Relaxed structures from a DFT study of CH3CHCH adsorbed on W(110)

They can include metastable forms and reference structures, such as a clean host or a free molecule. Learned potentials proposed many of the starting structures, and made any amorphous part.

A slab (C3H5W64), relaxed in rev-vdW-DF2 with the first 32 atoms held:
72
Lattice="10.9878 0 0 -3.6626 10.3594 0 0 0 25" pbc="T T F"
W 0 0 6
W 2.747 0 6
W 5.494 0 6
W 8.241 0 6
W -0.916 2.59 6
W 1.831 2.59 6
W 4.578 2.59 6
W 7.325 2.59 6
W -1.831 5.18 6
W 0.916 5.18 6
W 3.663 5.18 6
W 6.41 5.18 6
W -2.747 7.769 6
W 0 7.769 6
W 2.747 7.769 6
W 5.494 7.769 6
W 0.916 1.295 8.243
W 3.663 1.295 8.243
W 6.41 1.295 8.243
W 9.156 1.295 8.243
W 0 3.885 8.243
W 2.747 3.885 8.243
W 5.494 3.885 8.243
W 8.241 3.885 8.243
W -0.916 6.475 8.243
W 1.831 6.475 8.243
W 4.578 6.475 8.243
W 7.325 6.475 8.243
W -1.831 9.064 8.243
W 0.916 9.064 8.243
W 3.663 9.064 8.243
W 6.41 9.064 8.243
W 0.007 0 10.501
W 2.742 0.005 10.502
W 5.495 0.001 10.488
W -0.906 2.587 10.495
W 1.854 2.604 10.468
W 4.583 2.588 10.492
W 7.331 2.587 10.486
W -1.829 5.178 10.482
W 0.916 5.182 10.488
W 3.665 5.183 10.493
W 6.415 5.173 10.49
W -0.007 7.779 10.492
W 2.743 7.772 10.489
W 5.481 7.754 10.46
W 8.228 7.771 10.501
W 4.587 10.351 10.499
W 2.753 3.877 12.649
W 7.33 6.437 12.647
W 4.591 6.49 12.638
W 3.663 1.3 12.657
W 6.43 1.291 12.654
W 9.154 1.293 12.689
W 0.936 1.367 12.686
W -0.006 3.904 12.653
W 5.495 3.881 12.658
W 8.255 3.87 12.657
W -0.924 6.478 12.659
W 1.835 6.475 12.655
W -1.794 9.021 12.723
W 0.916 9.071 12.665
W 3.654 9.062 12.651
W 6.426 9.052 12.707
C 10.59 0.401 14.164
C -3.352 9.493 14.507
H -2.191 9.633 14.574
H 9.961 0.817 14.983
H 7.756 7.786 15.845
C 7.272 8.773 15.804
H 6.184 8.631 15.871
H 7.599 9.358 16.681

A slab (C3H5W64), relaxed in rev-vdW-DF2 with the first 32 atoms held:
72
Lattice="10.9878 0 0 -3.6626 10.3594 0 0 0 25" pbc="T T F"
W 0 0 6
W 2.747 0 6
W 5.494 0 6
W 8.241 0 6
W -0.916 2.59 6
W 1.831 2.59 6
W 4.578 2.59 6
W 7.325 2.59 6
W -1.831 5.18 6
W 0.916 5.18 6
W 3.663 5.18 6
W 6.41 5.18 6
W -2.747 7.769 6
W 0 7.769 6
W 2.747 7.769 6
W 5.494 7.769 6
W 0.916 1.295 8.243
W 3.663 1.295 8.243
W 6.41 1.295 8.243
W 9.156 1.295 8.243
W 0 3.885 8.243
W 2.747 3.885 8.243
W 5.494 3.885 8.243
W 8.241 3.885 8.243
W -0.916 6.475 8.243
W 1.831 6.475 8.243
W 4.578 6.475 8.243
W 7.325 6.475 8.243
W -1.831 9.064 8.243
W 0.916 9.064 8.243
W 3.663 9.064 8.243
W 6.41 9.064 8.243
W 8.255 0.017 10.46
W 1.835 2.587 10.49
W 4.577 2.588 10.485
W 7.324 2.591 10.486
W 10.072 2.587 10.495
W -1.832 5.18 10.49
W 0.909 5.151 10.461
W 3.654 5.186 10.503
W 6.402 5.184 10.489
W -2.748 7.771 10.483
W 0.005 7.758 10.496
W 2.743 7.765 10.49
W 5.483 7.781 10.501
W 1.845 10.349 10.499
W -3.657 10.354 10.49
W -0.912 10.356 10.489
W 6.415 1.295 12.644
W 9.153 1.279 12.639
W 0.013 3.892 12.646
W 0.921 1.296 12.66
W 3.665 1.287 12.662
W 2.742 3.883 12.661
W 5.494 3.874 12.652
W 8.244 3.879 12.655
W 4.632 6.43 12.7
W -0.927 6.477 12.65
W 1.821 6.463 12.697
W 7.336 6.478 12.654
W -1.835 9.062 12.666
W 0.872 9.097 12.694
W 3.675 9.052 12.728
W 6.433 9.065 12.659
C 2.184 8.027 14.143
H 1.33 8.655 14.624
H 4.36 6.228 14.797
C 3.45 8.282 14.837
C 4.24 7.15 15.446
H 3.456 9.17 15.49
H 5.244 7.468 15.755
H 3.712 6.712 16.314

A slab (C3H5W64), relaxed in rev-vdW-DF2 with the first 32 atoms held:
72
Lattice="10.9878 0 0 -3.6626 10.3594 0 0 0 25" pbc="T T F"
W 0 0 6
W 2.747 0 6
W 5.494 0 6
W 8.241 0 6
W -0.916 2.59 6
W 1.831 2.59 6
W 4.578 2.59 6
W 7.325 2.59 6
W -1.831 5.18 6
W 0.916 5.18 6
W 3.663 5.18 6
W 6.41 5.18 6
W -2.747 7.769 6
W 0 7.769 6
W 2.747 7.769 6
W 5.494 7.769 6
W 0.916 1.295 8.243
W 3.663 1.295 8.243
W 6.41 1.295 8.243
W 9.156 1.295 8.243
W 0 3.885 8.243
W 2.747 3.885 8.243
W 5.494 3.885 8.243
W 8.241 3.885 8.243
W -0.916 6.475 8.243
W 1.831 6.475 8.243
W 4.578 6.475 8.243
W 7.325 6.475 8.243
W -1.831 9.064 8.243
W 0.916 9.064 8.243
W 3.663 9.064 8.243
W 6.41 9.064 8.243
W 2.745 0 10.506
W 5.489 0.007 10.5
W 8.241 0 10.484
W -0.915 2.588 10.483
W 1.841 2.587 10.5
W 4.588 2.604 10.474
W 7.328 2.587 10.492
W -1.83 5.179 10.491
W 0.914 5.18 10.484
W 3.66 5.183 10.49
W 6.408 5.183 10.492
W -0.01 7.772 10.499
W 2.745 7.771 10.483
W 5.491 7.77 10.491
W 8.231 7.755 10.471
W -3.657 10.352 10.499
W 1.82 6.479 12.648
W 7.332 6.49 12.644
W 3.658 9.071 12.649
W 0.9 1.312 12.697
W 3.666 1.319 12.74
W 6.439 1.283 12.664
W 9.161 1.29 12.652
W -0.002 3.881 12.653
W 2.719 3.907 12.654
W 5.469 3.882 12.662
W 8.242 3.884 12.653
W -0.912 6.465 12.655
W 4.573 6.465 12.658
W -1.841 9.05 12.717
W 0.927 9.055 12.697
W 6.399 9.066 12.654
H 5.172 2.189 13.801
C 2.151 0.41 14.204
C -0.338 9.936 14.222
H 1.742 0.697 15.189
H 1.182 8.904 15.42
C 0.278 9.526 15.55
H 4.237 0.062 16.122
H -0.445 8.936 16.137

A slab (C3H5W64), relaxed in rev-vdW-DF2 with the first 32 atoms held:
72
Lattice="10.9878 0 0 -3.6626 10.3594 0 0 0 25" pbc="T T F"
W 0 0 6
W 2.747 0 6
W 5.494 0 6
W 8.241 0 6
W -0.916 2.59 6
W 1.831 2.59 6
W 4.578 2.59 6
W 7.325 2.59 6
W -1.831 5.18 6
W 0.916 5.18 6
W 3.663 5.18 6
W 6.41 5.18 6
W -2.747 7.769 6
W 0 7.769 6
W 2.747 7.769 6
W 5.494 7.769 6
W 0.916 1.295 8.243
W 3.663 1.295 8.243
W 6.41 1.295 8.243
W 9.156 1.295 8.243
W 0 3.885 8.243
W 2.747 3.885 8.243
W 5.494 3.885 8.243
W 8.241 3.885 8.243
W -0.916 6.475 8.243
W 1.831 6.475 8.243
W 4.578 6.475 8.243
W 7.325 6.475 8.243
W -1.831 9.064 8.243
W 0.916 9.064 8.243
W 3.663 9.064 8.243
W 6.41 9.064 8.243
W 2.743 0.002 10.483
W 5.487 0 10.499
W 8.242 0.004 10.493
W 1.821 2.595 10.492
W 4.575 2.591 10.488
W 7.319 2.589 10.494
W 10.07 2.578 10.476
W 0.907 5.186 10.496
W 3.661 5.185 10.486
W 6.407 5.182 10.479
W 9.154 5.171 10.489
W -2.737 7.765 10.493
W 0.014 7.766 10.506
W 2.764 7.776 10.472
W 5.5 7.772 10.485
W -3.661 10.357 10.489
W 8.201 3.877 12.633
W 7.32 6.469 12.648
W 3.667 9.058 12.645
W 0.918 1.312 12.659
W 3.658 1.296 12.656
W 6.411 1.289 12.663
W 9.161 1.301 12.651
W 0.005 3.903 12.69
W 2.758 3.888 12.655
W 5.482 3.885 12.657
W -0.944 6.47 12.732
W 1.878 6.482 12.712
W 4.581 6.475 12.654
W -1.841 9.087 12.657
W 0.902 9.092 12.652
W 6.411 9.065 12.656
C 0.59 6.571 14.408
H 0.435 4.421 14.582
C -0.224 5.385 14.61
H 0.528 7.353 15.181
H 9.144 4.397 15.682
C -1.185 5.274 15.783
H -1.819 6.17 15.852
H -0.626 5.178 16.73

A slab (C3H5W64), relaxed in rev-vdW-DF2 with the first 32 atoms held:
72
Lattice="10.9878 0 0 -3.6626 10.3594 0 0 0 25" pbc="T T F"
W 0 0 6
W 2.747 0 6
W 5.494 0 6
W 8.241 0 6
W -0.916 2.59 6
W 1.831 2.59 6
W 4.578 2.59 6
W 7.325 2.59 6
W -1.831 5.18 6
W 0.916 5.18 6
W 3.663 5.18 6
W 6.41 5.18 6
W -2.747 7.769 6
W 0 7.769 6
W 2.747 7.769 6
W 5.494 7.769 6
W 0.916 1.295 8.243
W 3.663 1.295 8.243
W 6.41 1.295 8.243
W 9.156 1.295 8.243
W 0 3.885 8.243
W 2.747 3.885 8.243
W 5.494 3.885 8.243
W 8.241 3.885 8.243
W -0.916 6.475 8.243
W 1.831 6.475 8.243
W 4.578 6.475 8.243
W 7.325 6.475 8.243
W -1.831 9.064 8.243
W 0.916 9.064 8.243
W 3.663 9.064 8.243
W 6.41 9.064 8.243
W 2.742 0.009 10.493
W 5.493 0 10.482
W 10.981 -0.001 10.492
W -0.901 2.581 10.501
W 1.847 2.597 10.471
W 4.581 2.589 10.487
W 7.328 2.589 10.485
W -1.83 5.177 10.485
W 0.914 5.18 10.492
W 3.664 5.182 10.495
W 6.413 5.179 10.49
W -0.001 7.769 10.487
W 2.745 7.77 10.491
W 5.492 7.755 10.475
W 8.234 7.77 10.493
W 4.579 10.353 10.491
W -0.004 3.884 12.646
W 2.752 3.877 12.646
W -1.772 9.028 12.647
W 3.648 9.062 12.64
W 3.658 1.294 12.655
W 6.404 1.288 12.654
W 9.102 1.308 12.707
W 5.501 3.884 12.654
W 8.243 3.882 12.656
W -0.914 6.464 12.659
W 1.837 6.469 12.655
W 4.586 6.477 12.652
W 7.327 6.495 12.659
W 0.919 9.065 12.66
W 6.443 9.09 12.702
W 0.938 1.274 12.757
C 10.367 0.398 14.185
H 6.61 9.659 14.596
C 0.344 1.12 14.981
H 0.028 2.108 15.335
H -2.043 9.796 15.503
C 1.268 0.393 15.931
H 2.156 0.997 16.167
H 0.751 0.165 16.881
